Relaxed point defects in FeIn15P16 (I-43m)

Each is one defect in a periodic cell, named by the atoms that it adds and removes. Nearby atoms may have rearranged, and its site needn't be the most stable one. Unless it was free, the lattice is the bulk crystal's, which may come from another functional.

One In vacancy (Fe2In29P32, net moment 1 μB), relaxed in r2SCAN+rVV10:
63
Lattice="5.8538 -5.8538 -5.8538 0 11.7076 11.7076 0 -11.7076 11.7076" pbc="T T T"
P 4.385 -4.366 -1.449
P 1.368 -1.371 -1.318
In 5.844 -5.895 -0.045
In 2.916 -2.903 0.046
In 5.852 -0.033 0.033
P 4.238 -7.466 1.239
P 1.351 1.34 1.401
P 4.47 -1.537 1.555
In 5.769 -8.827 2.9
In 2.868 -5.941 2.932
In 0.008 -2.862 2.898
In 2.932 -0.015 2.906
P 4.266 -10.211 4.402
P 4.431 -4.526 4.413
P 1.522 -1.501 4.41
P 4.46 1.341 4.433
P 1.477 4.344 4.42
Fe 5.509 -6.232 5.545
Fe 5.846 -17.538 5.845
In 5.776 -11.665 5.867
In 2.905 -8.68 5.932
In 2.986 -2.997 5.891
In 2.992 2.879 5.855
P 4.504 4.475 7.183
P 4.446 -7.229 7.348
P 1.437 -4.42 7.321
P 1.531 1.353 7.306
P 4.328 -13.132 7.37
P 4.569 -1.695 7.443
P 1.464 7.295 7.367
In 3.017 5.831 8.749
In 5.851 -14.632 8.755
In 2.823 -11.652 8.831
In 5.836 -8.765 8.829
In 2.912 -5.842 8.84
In 2.986 -0.107 8.818
In 0.106 2.781 8.855
In 0.02 8.77 8.869
P 1.356 -1.447 10.239
P 4.368 -10.257 10.291
P 1.397 -7.304 10.275
P 4.366 -4.382 10.315
P 4.281 1.669 10.308
P 1.719 4.229 10.33
In 2.854 -8.809 11.737
In 2.862 -2.885 11.732
P 2.933 2.879 11.671
In 5.784 -5.894 11.787
In 5.727 0.018 11.753
In 0.065 5.685 11.773
P 1.439 -4.393 13.214
P 1.443 7.289 13.186
P 4.34 -7.385 13.255
P 4.115 -1.26 13.259
In 5.689 -2.82 14.648
In 2.47 0.364 14.61
In 0.332 2.48 14.628
In 2.931 -5.842 14.698
P 1.343 4.371 16.116
P 4.468 -4.459 16.212
P 1.438 -1.448 16.151
In 2.934 -2.936 17.581
P 1.36 1.543 19.063
